Relaxed structures: R-3m PtCoO2(0001) on P63mc AlN(11-20)

4 cells of PtCoO2(0001) on 1 of AlN(11-20), with [10-10] along [0001]; the film is strained by +2.0% and −4.6% in the plane and +0.7% along its normal. The learned potential PET-MAD placed the film on the substrate, for up to three pairs of terminations. DFT then relaxed up to 6 Å on each side of the interface, with the rest of the substrate held and the rest of the film rigid, and the same atoms of each slab alone.

The strained slab of R-3m PtCoO2(0001) alone (8 Co, 16 O and 8 Pt atoms), relaxed in r2SCAN+rVV10:
32
Lattice="4.9718 0 0 0 5.3721 0 0 0 23.04" pbc="T T F"
Pt 3.066 0.678 6.583
Pt 0.58 2.022 6.583
Pt 3.066 3.365 6.583
Pt 0.581 4.708 6.583
O 3.04 0.674 8.631
O 0.554 2.018 8.631
O 3.04 3.361 8.631
O 0.554 4.703 8.631
Co 1.415 0.674 9.611
Co 3.901 2.017 9.612
Co 1.415 3.36 9.612
Co 3.901 4.703 9.612
O 4.761 0.674 10.602
O 2.274 2.017 10.602
O 4.761 3.36 10.602
O 2.274 4.703 10.602
Pt 4.753 0.675 12.61
Pt 2.267 2.018 12.61
Pt 4.753 3.361 12.61
Pt 2.267 4.704 12.61
O 4.745 0.676 14.582
O 2.259 2.019 14.582
O 4.745 3.362 14.582
O 2.259 4.705 14.582
Co 3.124 0.676 15.601
Co 0.638 2.019 15.601
Co 3.124 3.362 15.601
Co 0.638 4.705 15.601
O 1.486 0.677 16.493
O 3.971 2.02 16.493
O 1.486 3.363 16.493
O 3.971 4.706 16.493
